Relaxed surfaces of Zn2SiO4 (Pnma)

Miller indices refer to the conventional cell with roughly a = 10.3 Å, b = 6.7 Å, c = 5.1 Å. A slab's termination, or an adsorbate's site, needn't be the most stable one. Unless it was free, the lattice is the bulk crystal's, which may come from another functional.

A (210) slab with F added as an adsorbate (1 F, 32 O, 8 Si and 16 Zn atoms, net moment 1 μB), relaxed in r2SCAN with the first 28 atoms held:
57
Lattice="5.0637 0 0 0 16.8197 0 0 0 21.0279" pbc="T T F"
O 3.899 7.454 5.684
O 3.697 15.864 5.684
Zn 4.302 0.709 6.145
Zn 3.293 9.119 6.145
O 1.028 1.171 6.175
O 1.504 9.581 6.175
O 3.716 4.968 6.703
O 3.879 13.378 6.703
Si 4.254 6.521 6.91
Si 3.342 14.931 6.91
Zn 1.864 4.9 6.979
Zn 0.668 13.31 6.979
O 0.795 6.407 7.231
O 1.737 14.817 7.231
O 3.304 1.978 7.266
O 4.291 10.388 7.266
Si 1.685 1.835 7.457
Si 0.847 10.245 7.457
O 1.1 3.356 7.735
O 1.432 11.766 7.735
Zn 4.239 3.513 7.974
Zn 3.357 11.922 7.974
O 3.571 7.062 8.319
O 4.025 15.472 8.319
Zn 1.69 7.535 8.573
Zn 0.842 15.944 8.573
O 1.297 0.992 8.823
O 1.235 9.402 8.823
O 3.714 4.28 9.667
O 3.809 12.73 9.706
Zn 4.196 6.126 9.973
Zn 3.394 14.651 10.002
O 1.009 6.623 10.201
O 1.472 14.964 10.193
Zn 0.852 1.683 10.61
Zn 1.685 10.162 10.558
O 3.994 1.908 10.793
O 3.61 10.342 10.777
Si 3.396 3.407 11.037
Si 4.194 11.865 11.051
O 1.781 3.262 11.277
O 3.294 7.287 11.284
O 0.749 11.704 11.258
O 4.302 15.759 11.315
Zn 4.363 8.792 11.542
Si 1.691 7.156 11.609
Si 0.84 15.591 11.589
O 1.51 0.25 11.777
O 1.15 8.708 11.826
Zn 3.375 0.495 12.139
O 4.047 4.202 12.261
O 3.538 12.513 12.349
Zn 0.809 4.498 12.405
Zn 1.752 12.966 12.356
O 1.345 6.206 12.827
O 1.137 14.617 12.826
F 4.287 1.081 13.577

A (210) slab with F added as an adsorbate (1 F, 32 O, 8 Si and 16 Zn atoms, net moment 1 μB), relaxed in r2SCAN with the first 28 atoms held:
57
Lattice="5.0637 0 0 0 16.8197 0 0 0 21.0279" pbc="T T F"
O 3.899 7.454 5.684
O 3.697 15.864 5.684
Zn 4.302 0.709 6.145
Zn 3.293 9.119 6.145
O 1.028 1.171 6.175
O 1.504 9.581 6.175
O 3.716 4.968 6.703
O 3.879 13.378 6.703
Si 4.254 6.521 6.91
Si 3.342 14.931 6.91
Zn 1.864 4.9 6.979
Zn 0.668 13.31 6.979
O 0.795 6.407 7.231
O 1.737 14.817 7.231
O 3.304 1.978 7.266
O 4.291 10.388 7.266
Si 1.685 1.835 7.457
Si 0.847 10.245 7.457
O 1.1 3.356 7.735
O 1.432 11.766 7.735
Zn 4.239 3.513 7.974
Zn 3.357 11.922 7.974
O 3.571 7.062 8.319
O 4.025 15.472 8.319
Zn 1.69 7.535 8.573
Zn 0.842 15.944 8.573
O 1.297 0.992 8.823
O 1.235 9.402 8.823
O 3.816 12.718 9.695
O 3.998 4.248 9.773
Zn 4.125 6.195 10.01
Zn 3.381 14.586 9.97
O 0.946 6.671 10.189
O 1.499 15.038 10.222
Zn 0.899 1.731 10.556
Zn 1.62 10.172 10.56
O 4.035 1.905 10.737
O 3.536 10.384 10.815
Si 4.159 11.889 11.076
Si 3.51 3.485 11.159
O 1.906 3.185 11.306
O 3.159 7.409 11.274
O 0.71 11.711 11.284
O 4.291 15.716 11.3
Zn 3.241 0.41 11.583
Si 1.566 7.215 11.611
Zn 4.26 8.855 11.624
Si 0.828 15.581 11.634
O 1.393 0.301 11.856
O 1.038 8.759 11.874
F 3.337 5.008 11.963
O 3.518 12.583 12.35
Zn 0.974 4.486 12.369
Zn 1.71 12.973 12.389
O 4.522 3.233 12.511
O 1.079 6.255 12.793
O 1.147 14.647 12.868

A (210) slab with F added as an adsorbate (1 F, 32 O, 8 Si and 16 Zn atoms, net moment 1 μB), relaxed in r2SCAN with the first 28 atoms held:
57
Lattice="5.0637 0 0 0 16.8197 0 0 0 21.0279" pbc="T T F"
O 3.899 7.454 5.684
O 3.697 15.864 5.684
Zn 4.302 0.709 6.145
Zn 3.293 9.119 6.145
O 1.028 1.171 6.175
O 1.504 9.581 6.175
O 3.716 4.968 6.703
O 3.879 13.378 6.703
Si 4.254 6.521 6.91
Si 3.342 14.931 6.91
Zn 1.864 4.9 6.979
Zn 0.668 13.31 6.979
O 0.795 6.407 7.231
O 1.737 14.817 7.231
O 3.304 1.978 7.266
O 4.291 10.388 7.266
Si 1.685 1.835 7.457
Si 0.847 10.245 7.457
O 1.1 3.356 7.735
O 1.432 11.766 7.735
Zn 4.239 3.513 7.974
Zn 3.357 11.922 7.974
O 3.571 7.062 8.319
O 4.025 15.472 8.319
Zn 1.69 7.535 8.573
Zn 0.842 15.944 8.573
O 1.297 0.992 8.823
O 1.235 9.402 8.823
O 3.802 4.286 9.712
O 3.856 12.71 9.685
Zn 4.129 6.194 9.991
Zn 3.404 14.567 9.97
O 0.946 6.606 10.248
O 1.53 15.053 10.214
Zn 1.727 10.191 10.538
Zn 0.909 1.744 10.561
O 4.059 1.922 10.841
O 3.645 10.373 10.818
Si 3.476 3.441 11.078
O 3.144 7.449 11.119
Si 4.247 11.885 11.062
O 0.804 11.749 11.238
O 1.866 3.263 11.298
O 4.32 15.705 11.299
Zn 3.26 0.383 11.586
Si 1.573 7.225 11.65
Zn 4.342 8.802 11.619
Si 0.859 15.583 11.629
O 1.161 8.823 11.841
O 1.409 0.314 11.851
O 4.157 4.145 12.341
Zn 0.879 4.567 12.326
O 3.608 12.593 12.333
Zn 1.798 12.986 12.367
F 0.112 6.85 12.64
O 2.061 6.009 12.756
O 1.214 14.656 12.858

A (210) slab (32 O, 8 Si and 16 Zn atoms), relaxed in r2SCAN with the first 28 atoms held:
56
Lattice="5.0637 0 0 0 16.8197 0 0 0 21.0279" pbc="T T F"
O 3.899 7.454 5.684
O 3.697 15.864 5.684
Zn 4.302 0.709 6.145
Zn 3.293 9.119 6.145
O 1.028 1.171 6.175
O 1.504 9.581 6.175
O 3.716 4.968 6.703
O 3.879 13.378 6.703
Si 4.254 6.521 6.91
Si 3.342 14.931 6.91
Zn 1.864 4.9 6.979
Zn 0.668 13.31 6.979
O 0.795 6.407 7.231
O 1.737 14.817 7.231
O 3.304 1.978 7.266
O 4.291 10.388 7.266
Si 1.685 1.835 7.457
Si 0.847 10.245 7.457
O 1.1 3.356 7.735
O 1.432 11.766 7.735
Zn 4.239 3.513 7.974
Zn 3.357 11.922 7.974
O 3.571 7.062 8.319
O 4.025 15.472 8.319
Zn 1.69 7.535 8.573
Zn 0.842 15.944 8.573
O 1.297 0.992 8.823
O 1.235 9.402 8.823
O 3.764 4.278 9.704
O 3.829 12.687 9.705
Zn 4.221 6.145 9.957
Zn 3.374 14.554 9.958
O 1.038 6.616 10.208
O 1.494 15.032 10.212
Zn 0.825 1.754 10.552
Zn 1.705 10.166 10.555
O 3.963 1.912 10.786
O 3.63 10.324 10.798
Si 3.38 3.433 11.068
Si 4.215 11.845 11.072
O 1.761 3.289 11.261
O 3.325 7.273 11.297
O 0.771 11.701 11.264
O 4.266 15.683 11.297
Zn 3.193 0.37 11.538
Si 1.72 7.158 11.618
Zn 4.392 8.78 11.553
Si 0.807 15.569 11.62
O 1.344 0.303 11.83
O 1.182 8.711 11.826
O 4.038 4.099 12.349
Zn 0.765 4.557 12.381
O 3.559 12.515 12.352
Zn 1.767 12.97 12.385
O 1.366 6.223 12.843
O 1.158 14.634 12.846

A (210) slab (32 O, 8 Si and 16 Zn atoms), relaxed in HSE06+D4 with the first 28 atoms held:
56
Lattice="5.0637 0 0 0 16.8197 0 0 0 21.0279" pbc="T T F"
O 3.899 7.454 5.684
O 3.697 15.864 5.684
Zn 4.302 0.709 6.145
Zn 3.293 9.119 6.145
O 1.028 1.171 6.175
O 1.504 9.581 6.175
O 3.716 4.968 6.703
O 3.879 13.378 6.703
Si 4.254 6.521 6.91
Si 3.342 14.931 6.91
Zn 1.864 4.9 6.979
Zn 0.668 13.31 6.979
O 0.795 6.407 7.231
O 1.737 14.817 7.231
O 3.304 1.978 7.266
O 4.291 10.388 7.266
Si 1.685 1.835 7.457
Si 0.847 10.245 7.457
O 1.1 3.356 7.735
O 1.432 11.766 7.735
Zn 4.239 3.513 7.974
Zn 3.357 11.922 7.974
O 3.571 7.062 8.319
O 4.025 15.472 8.319
Zn 1.69 7.535 8.573
Zn 0.842 15.944 8.573
O 1.297 0.992 8.823
O 1.235 9.402 8.823
O 3.767 4.278 9.702
O 3.828 12.688 9.702
Zn 4.218 6.145 9.953
Zn 3.377 14.555 9.953
O 1.036 6.615 10.206
O 1.496 15.025 10.206
Zn 0.825 1.759 10.55
Zn 1.707 10.169 10.55
O 3.963 1.917 10.787
O 3.632 10.327 10.787
Si 3.379 3.435 11.062
Si 4.216 11.845 11.062
O 1.763 3.295 11.252
O 3.32 7.274 11.289
O 0.769 11.705 11.252
O 4.276 15.684 11.289
Zn 3.212 0.372 11.553
Si 1.717 7.159 11.609
Zn 4.384 8.782 11.553
Si 0.814 15.569 11.609
O 1.356 0.298 11.813
O 1.176 8.708 11.813
O 4.037 4.096 12.342
O 3.559 12.506 12.342
Zn 0.766 4.553 12.387
Zn 1.766 12.963 12.387
O 1.365 6.227 12.834
O 1.167 14.637 12.834

A (210) slab with F added as an adsorbate (1 F, 32 O, 8 Si and 16 Zn atoms, net moment 1 μB), relaxed in HSE06+D4 with the first 28 atoms held:
57
Lattice="5.0637 0 0 0 16.8197 0 0 0 21.0279" pbc="T T F"
O 3.899 7.454 5.684
O 3.697 15.864 5.684
Zn 4.302 0.709 6.145
Zn 3.293 9.119 6.145
O 1.028 1.171 6.175
O 1.504 9.581 6.175
O 3.716 4.968 6.703
O 3.879 13.378 6.703
Si 4.254 6.521 6.91
Si 3.342 14.931 6.91
Zn 1.864 4.9 6.979
Zn 0.668 13.31 6.979
O 0.795 6.407 7.231
O 1.737 14.817 7.231
O 3.304 1.978 7.266
O 4.291 10.388 7.266
Si 1.685 1.835 7.457
Si 0.847 10.245 7.457
O 1.1 3.356 7.735
O 1.432 11.766 7.735
Zn 4.239 3.513 7.974
Zn 3.357 11.922 7.974
O 3.571 7.062 8.319
O 4.025 15.472 8.319
Zn 1.69 7.535 8.573
Zn 0.842 15.944 8.573
O 1.297 0.992 8.823
O 1.235 9.402 8.823
O 3.815 12.721 9.691
O 3.991 4.253 9.771
Zn 4.132 6.198 10.002
Zn 3.38 14.588 9.963
O 0.952 6.666 10.185
O 1.499 15.032 10.214
Zn 0.886 1.734 10.546
Zn 1.626 10.185 10.55
O 4.027 1.919 10.733
O 3.544 10.389 10.797
Si 3.499 3.481 11.141
Si 4.162 11.89 11.062
O 1.895 3.193 11.292
O 3.161 7.408 11.266
O 0.709 11.721 11.266
O 4.296 15.72 11.284
Zn 3.25 0.415 11.57
Si 1.572 7.222 11.598
Zn 4.256 8.86 11.618
Si 0.829 15.583 11.618
O 1.399 0.298 11.832
O 1.038 8.762 11.846
F 3.333 4.994 11.96
O 3.516 12.572 12.336
Zn 0.996 4.501 12.363
Zn 1.708 12.971 12.388
O 4.504 3.253 12.526
O 1.084 6.272 12.783
O 1.146 14.652 12.851

A (210) slab with F added as an adsorbate (1 F, 32 O, 8 Si and 16 Zn atoms, net moment 1 μB), relaxed in HSE06+D4 with the first 28 atoms held:
57
Lattice="5.0637 0 0 0 16.8197 0 0 0 21.0279" pbc="T T F"
O 3.899 7.454 5.684
O 3.697 15.864 5.684
Zn 4.302 0.709 6.145
Zn 3.293 9.119 6.145
O 1.028 1.171 6.175
O 1.504 9.581 6.175
O 3.716 4.968 6.703
O 3.879 13.378 6.703
Si 4.254 6.521 6.91
Si 3.342 14.931 6.91
Zn 1.864 4.9 6.979
Zn 0.668 13.31 6.979
O 0.795 6.407 7.231
O 1.737 14.817 7.231
O 3.304 1.978 7.266
O 4.291 10.388 7.266
Si 1.685 1.835 7.457
Si 0.847 10.245 7.457
O 1.1 3.356 7.735
O 1.432 11.766 7.735
Zn 4.239 3.513 7.974
Zn 3.357 11.922 7.974
O 3.571 7.062 8.319
O 4.025 15.472 8.319
Zn 1.69 7.535 8.573
Zn 0.842 15.944 8.573
O 1.297 0.992 8.823
O 1.235 9.402 8.823
O 3.738 4.263 9.673
O 3.795 12.731 9.693
Zn 4.181 6.12 9.981
Zn 3.406 14.651 9.976
O 0.982 6.652 10.205
O 1.483 14.938 10.235
Zn 0.888 1.763 10.584
Zn 1.648 10.151 10.553
O 4.03 1.917 10.874
O 3.551 10.399 10.892
Si 3.436 3.432 11.069
Si 4.155 11.911 11.058
O 3.255 7.338 11.239
O 1.821 3.285 11.303
O 0.705 11.729 11.264
O 4.305 15.717 11.345
Si 0.836 15.692 11.53
Si 1.666 7.181 11.606
Zn 4.323 8.805 11.59
O 1.533 0.278 11.776
O 1.113 8.737 11.826
Zn 3.413 0.592 12.229
O 4.079 4.247 12.267
O 3.529 12.696 12.303
Zn 1.711 12.972 12.276
Zn 0.84 4.534 12.433
O 1.356 6.26 12.84
O 1.022 14.657 12.846
F 4.196 0.604 13.838

A (210) slab (48 O, 12 Si and 24 Zn atoms), relaxed in r2SCAN+rVV10:
84
Lattice="5.0354 0 0 0 16.748 0 0 0 25.0661" pbc="T T F"
O 3.842 7.436 6.952
O 3.711 15.81 6.952
Zn 4.35 0.717 7.395
O 1.09 1.225 7.379
Zn 3.203 9.091 7.395
O 1.428 9.599 7.379
O 3.73 4.947 7.966
O 3.823 13.321 7.966
Zn 1.875 4.885 8.218
Si 4.243 6.508 8.167
Zn 0.643 13.259 8.218
Si 3.31 14.882 8.167
O 0.821 6.405 8.441
O 1.697 14.779 8.441
O 3.355 1.971 8.541
O 4.199 10.345 8.541
Si 1.733 1.833 8.698
Si 0.785 10.207 8.698
O 1.158 3.35 9.021
O 1.359 11.724 9.021
Zn 4.273 3.513 9.247
Zn 3.281 11.887 9.247
O 3.575 7.045 9.585
O 3.978 15.419 9.585
Zn 1.689 7.49 9.813
Zn 0.829 15.864 9.813
O 1.308 0.959 10.028
O 1.21 9.333 10.028
O 3.838 4.301 10.984
O 3.715 12.675 10.984
Zn 4.182 6.207 11.254
Zn 3.371 14.581 11.254
O 1.064 6.512 11.437
O 1.454 14.886 11.437
Zn 0.875 1.669 11.777
Zn 1.642 10.043 11.777
O 3.976 1.865 12.009
O 3.577 10.239 12.009
Si 3.386 3.371 12.24
Si 4.167 11.745 12.24
O 1.766 3.274 12.417
O 0.752 11.648 12.417
O 3.269 7.233 12.649
O 4.284 15.607 12.649
Si 1.65 7.137 12.826
Si 0.868 15.511 12.826
O 1.458 0.268 13.057
O 1.059 8.642 13.057
Zn 3.393 0.464 13.289
Zn 4.16 8.838 13.289
O 3.972 3.995 13.629
O 3.582 12.369 13.629
Zn 0.854 4.3 13.812
Zn 1.664 12.674 13.812
O 1.198 6.206 14.083
O 1.32 14.58 14.083
O 3.826 1.174 15.038
O 3.727 9.548 15.038
Zn 3.347 3.017 15.254
Zn 4.207 11.391 15.254
O 1.461 3.463 15.482
O 1.057 11.837 15.482
Zn 0.763 6.994 15.819
Zn 1.755 15.368 15.819
O 3.877 7.157 16.045
O 3.676 15.531 16.045
Si 4.25 0.3 16.368
Si 3.303 8.674 16.368
O 0.837 0.162 16.525
O 1.681 8.536 16.525
O 4.215 4.102 16.625
O 3.339 12.476 16.625
Zn 3.161 5.622 16.848
Zn 4.392 13.996 16.848
Si 0.792 4 16.899
Si 1.726 12.374 16.899
O 1.305 5.56 17.1
O 1.212 13.934 17.1
O 3.607 0.908 17.687
Zn 1.833 1.417 17.671
O 3.946 9.282 17.687
Zn 0.685 9.791 17.671
O 1.193 3.071 18.114
O 1.324 11.445 18.114

A (011) slab (48 O, 12 Si and 24 Zn atoms), relaxed in r2SCAN+rVV10:
84
Lattice="8.3276 0 0 0 10.2235 0 0 0 25.1835" pbc="T T F"
O 0.642 1.166 6.95
O 4.806 3.946 6.95
Zn 2.341 1.58 7.505
Zn 6.505 3.532 7.505
O 6.715 6.772 7.624
O 2.551 8.563 7.624
O 6.543 1.642 7.923
O 2.379 3.469 7.923
Zn 2.164 6.824 8.146
Zn 6.328 8.511 8.146
Si 8.007 0.974 8.206
Si 3.843 4.138 8.206
O 3.675 0.611 8.434
O 7.839 4.5 8.434
O 3.576 5.693 8.65
O 7.74 9.642 8.65
Si 7.495 6.055 8.822
Si 3.331 9.281 8.822
O 0.588 6.782 9.205
O 4.752 8.553 9.205
Zn 5.15 1.551 9.288
Zn 0.987 3.561 9.288
O 0.347 1.708 9.527
O 4.511 3.404 9.527
Zn 4.724 6.66 9.892
Zn 0.56 8.675 9.892
O 6.577 6.163 10.188
O 2.413 9.172 10.188
O 5.932 1.118 11.008
O 1.769 3.994 11.008
Zn 7.803 1.605 11.258
Zn 3.639 3.507 11.258
O 3.787 6.785 11.604
O 7.951 8.551 11.604
Zn 7.345 6.686 11.894
Zn 3.182 8.65 11.894
O 3.533 1.655 11.959
O 7.697 3.457 11.959
Si 4.957 0.936 12.303
Si 0.793 4.176 12.303
O 0.587 0.627 12.52
O 4.751 4.484 12.52
O 0.532 5.739 12.663
O 4.696 9.596 12.663
Si 4.49 6.047 12.881
Si 0.326 9.288 12.881
O 5.913 6.767 13.225
O 1.75 8.569 13.225
Zn 2.101 1.574 13.29
Zn 6.265 3.538 13.29
O 5.659 1.673 13.58
O 1.495 3.439 13.58
Zn 1.644 6.717 13.925
Zn 5.808 8.618 13.925
O 3.514 6.23 14.175
O 7.678 9.105 14.175
O 2.87 1.051 14.996
O 7.034 4.06 14.996
Zn 4.723 1.548 15.292
Zn 0.559 3.563 15.292
O 0.772 6.82 15.657
O 4.936 8.515 15.657
Zn 4.296 6.663 15.896
Zn 0.133 8.673 15.896
O 0.531 1.67 15.978
O 4.695 3.441 15.978
Si 1.952 0.943 16.362
Si 6.115 4.169 16.362
O 5.871 0.581 16.533
O 1.707 4.531 16.533
O 5.771 5.723 16.749
O 1.608 9.612 16.749
Zn 7.282 1.713 17.038
Zn 3.118 3.399 17.038
Si 1.439 6.086 16.978
Si 5.603 9.249 16.978
O 2.904 6.754 17.261
O 7.068 8.581 17.261
O 2.732 1.66 17.559
O 6.896 3.451 17.559
Zn 7.105 6.691 17.679
Zn 2.942 8.644 17.679
O 0.477 6.278 18.233
O 4.64 9.057 18.233

A (310) slab (64 O, 16 Si and 32 Zn atoms), relaxed in r2SCAN+rVV10:
112
Lattice="5.0354 0 0 0 22.371 0 0 0 27.3874" pbc="T T F"
O 3.712 21.215 7.016
Zn 4.244 0.598 7.138
O 0.971 1.137 7.07
O 3.254 2.084 7.953
Si 1.632 1.994 8.24
O 3.847 18.908 8.435
Si 3.331 20.484 8.363
O 1.075 3.487 8.498
O 3.832 12.885 8.605
O 1.432 15.078 8.599
Zn 4.276 3.481 8.673
Zn 3.215 14.607 8.711
Zn 0.663 18.877 8.712
O 1.721 20.404 8.658
O 4.205 16.071 9.567
O 1.386 1.195 9.695
O 4.003 21.245 9.671
Si 0.79 15.953 9.759
O 1.375 17.499 9.771
Zn 0.851 21.75 9.768
O 3.688 4.71 10.041
Si 4.217 12.206 9.978
Zn 3.295 17.732 9.955
O 3.7 10.634 10.079
O 1.118 6.781 10.249
O 0.792 12.144 10.284
Zn 4.344 6.449 10.369
Zn 1.849 10.617 10.354
Zn 0.903 2.214 11.242
O 3.34 7.841 11.209
O 1.191 15.348 11.24
O 3.546 13.007 11.262
O 4 2.48 11.438
Si 1.722 7.69 11.411
O 1.121 9.226 11.392
Zn 1.662 13.498 11.397
Zn 3.367 20.731 11.446
Si 3.366 3.979 11.465
O 3.698 18.798 11.547
Zn 4.251 9.504 11.628
O 1.447 21.054 11.572
O 1.78 3.862 11.783
O 4.275 21.999 12.639
O 4.018 4.887 12.663
O 1.459 1.071 12.793
Zn 1.626 16.36 12.831
Si 0.861 21.924 12.816
Zn 3.389 1.329 12.945
Zn 0.904 5.168 12.909
O 1.321 7.07 12.874
O 3.559 16.595 13.024
Si 4.147 18.117 12.954
Zn 4.163 12.522 13.065
O 0.731 18.054 13.146
O 3.813 10.602 13.158
O 1.045 12.846 13.18
O 3.249 13.78 14.242
O 3.563 18.989 14.207
O 1.295 21.232 14.229
Zn 1.645 19.312 14.322
Zn 0.871 8.134 14.442
Si 1.629 13.717 14.433
O 1.041 15.239 14.364
O 3.839 2.393 14.513
Zn 3.422 4.295 14.479
O 3.977 8.392 14.595
Si 3.379 9.911 14.571
Zn 4.144 15.475 14.556
O 1.5 4.576 14.725
O 1.758 9.835 14.749
O 4.298 5.601 15.604
O 3.965 10.78 15.816
O 1.18 13.036 15.84
Zn 1.734 22.33 15.759
Si 0.848 5.484 15.922
O 1.483 6.983 15.95
Zn 0.849 11.103 15.941
O 3.639 0.237 15.995
Si 4.24 1.773 15.976
Zn 4.179 18.336 15.991
Zn 3.42 7.25 16.145
O 3.709 16.486 16.147
O 1.028 18.827 16.126
O 0.822 1.622 16.178
Zn 1.826 3.014 17.019
Zn 4.367 21.217 17.033
O 3.635 2.682 17.139
O 3.309 19.69 17.103
O 1.171 4.754 17.346
O 1.183 21.2 17.309
Zn 0.777 14.102 17.432
Si 1.699 19.628 17.409
Zn 3.369 10.084 17.62
O 3.893 14.336 17.617
Si 3.308 15.881 17.628
O 3.904 8.269 17.692
O 1.485 10.589 17.717
O 1.687 15.763 17.82
Zn 1.758 5.982 18.714
O 4.238 11.43 18.729
Zn 3.18 12.957 18.675
Zn 0.698 17.227 18.676
O 3.949 16.756 18.788
O 1.314 18.95 18.783
O 3.593 5.976 18.889
Si 0.813 11.35 19.025
O 1.329 12.926 18.952
Si 4.15 7.469 19.147
O 0.736 7.379 19.434
Zn 1.726 8.865 20.249
O 3.488 8.326 20.318
O 1.194 10.619 20.371

A (100) slab (16 O, 4 Si and 8 Zn atoms), relaxed in r2SCAN+rVV10:
28
Lattice="5.0354 0 0 0 6.6327 0 0 0 22.3627" pbc="T T F"
O 1.014 0.279 7.147
O 1.014 3.038 7.147
Zn 4.24 0.052 7.375
O 3.231 1.658 7.384
Zn 4.24 3.265 7.375
Si 1.612 1.658 7.711
O 3.639 4.975 7.947
O 1.379 1.658 9.361
Si 3.349 4.975 9.557
O 1.764 4.975 9.895
O 3.995 3.625 10.204
O 3.995 6.324 10.204
Zn 0.889 0.028 10.253
Zn 0.889 3.288 10.253
Zn 3.406 3.344 12.11
Zn 3.406 6.605 12.11
O 1.477 0.309 12.159
O 1.477 3.007 12.159
O 4.281 1.658 12.468
Si 0.831 1.658 12.806
O 3.897 4.975 13.001
O 1.122 1.658 14.416
Si 4.13 4.975 14.652
Zn 1.722 3.368 14.988
O 0.713 4.975 14.978
Zn 1.722 6.581 14.988
O 3.532 3.595 15.216
O 3.532 6.354 15.216

A (210) slab (80 O, 20 Si and 40 Zn atoms), relaxed in r2SCAN+rVV10 with the first 56 atoms held:
140
Lattice="5.0354 0 0 0 16.748 0 0 0 33.1638" pbc="T T F"
O 3.282 7.251 12.657
O 4.271 15.625 12.657
Si 1.661 7.133 12.811
Si 0.856 15.507 12.811
O 1.444 0.263 13.05
O 1.073 8.637 13.05
Zn 3.369 0.482 13.296
Zn 4.184 8.856 13.296
O 3.962 3.989 13.648
O 3.591 12.363 13.648
Zn 0.851 4.283 13.797
Zn 1.667 12.657 13.797
O 1.206 6.18 14.047
O 1.312 14.554 14.047
O 3.723 1.207 15.068
O 3.83 9.581 15.068
Zn 3.369 3.104 15.318
Zn 4.184 11.478 15.318
O 1.444 3.398 15.467
O 1.073 11.772 15.467
Zn 0.851 6.905 15.819
Zn 1.667 15.279 15.819
O 3.962 7.124 16.065
O 3.591 15.498 16.065
Si 4.179 0.254 16.304
Si 3.374 8.628 16.304
O 0.764 0.135 16.458
O 1.754 8.509 16.458
O 4.271 4.131 16.706
O 3.282 12.505 16.706
Si 0.856 4.013 16.86
Si 1.661 12.387 16.86
O 1.444 5.516 17.099
O 1.073 13.89 17.099
Zn 3.369 5.735 17.345
Zn 4.184 14.109 17.345
O 3.591 0.868 17.697
O 3.962 9.242 17.697
Zn 1.667 1.162 17.846
Zn 0.851 9.536 17.846
O 1.312 3.06 18.096
O 1.206 11.434 18.096
O 3.723 6.46 19.117
O 3.83 14.834 19.117
Zn 3.369 8.358 19.367
Zn 4.184 16.732 19.367
O 1.073 0.277 19.515
O 1.444 8.651 19.515
Zn 1.667 3.785 19.867
Zn 0.851 12.159 19.867
O 3.591 4.004 20.113
O 3.962 12.378 20.113
Si 4.179 5.507 20.353
Si 3.374 13.881 20.353
O 0.764 5.389 20.507
O 1.754 13.763 20.507
O 3.834 7.45 6.955
O 3.719 15.824 6.955
Zn 4.35 0.736 7.393
O 1.091 1.244 7.374
Zn 3.203 9.11 7.393
O 1.427 9.618 7.374
O 3.734 4.96 7.972
O 3.819 13.334 7.972
Zn 1.877 4.896 8.21
Si 4.248 6.521 8.166
Zn 0.641 13.27 8.21
Si 3.305 14.895 8.166
O 0.828 6.421 8.425
O 1.69 14.795 8.425
O 3.355 1.988 8.542
O 4.198 10.362 8.542
Si 1.732 1.848 8.695
Si 0.785 10.222 8.695
O 1.157 3.365 9.02
O 1.36 11.739 9.02
Zn 4.272 3.53 9.258
Zn 3.281 11.904 9.258
O 3.588 7.057 9.589
O 3.965 15.431 9.589
Zn 1.701 7.503 9.796
Zn 0.817 15.877 9.796
O 1.305 0.969 10.02
O 1.213 9.343 10.02
O 3.852 4.31 11.004
O 3.701 12.684 11.004
Zn 4.193 6.221 11.261
Zn 3.36 14.595 11.261
O 1.082 6.52 11.415
O 1.436 14.894 11.415
Zn 0.87 1.666 11.771
Zn 1.647 10.04 11.771
O 3.976 1.868 12.019
O 3.577 10.242 12.019
Si 3.385 3.373 12.251
Si 4.168 11.747 12.251
O 1.764 3.271 12.405
O 0.753 11.645 12.405
O 3.271 0.995 20.759
O 4.282 9.369 20.759
Si 1.65 0.894 20.912
Si 0.867 9.268 20.912
O 1.06 2.398 21.145
O 1.458 10.772 21.145
Zn 4.165 2.601 21.393
Zn 3.388 10.975 21.393
O 3.6 6.121 21.749
O 3.953 14.495 21.749
Zn 1.675 6.419 21.903
Zn 0.842 14.793 21.903
O 1.334 8.33 22.16
O 1.184 16.704 22.16
O 3.731 3.297 23.144
O 3.822 11.671 23.144
Zn 4.218 5.138 23.368
Zn 3.335 13.512 23.368
O 1.071 5.584 23.575
O 1.447 13.958 23.575
Zn 0.764 0.737 23.905
Zn 1.754 9.111 23.905
O 3.878 0.901 24.144
O 3.675 9.275 24.144
Si 3.303 2.418 24.469
Si 4.25 10.792 24.469
O 1.68 2.278 24.622
O 0.837 10.652 24.622
O 3.346 6.22 24.738
O 4.207 14.594 24.738
Si 1.73 6.119 24.998
Zn 4.394 7.745 24.954
Si 0.787 14.493 24.998
Zn 3.159 16.119 24.954
O 1.216 7.68 25.192
O 1.301 16.054 25.192
O 3.945 3.023 25.79
Zn 0.685 3.531 25.771
O 3.609 11.397 25.79
Zn 1.832 11.905 25.771
O 1.317 5.191 26.208
O 1.201 13.565 26.208
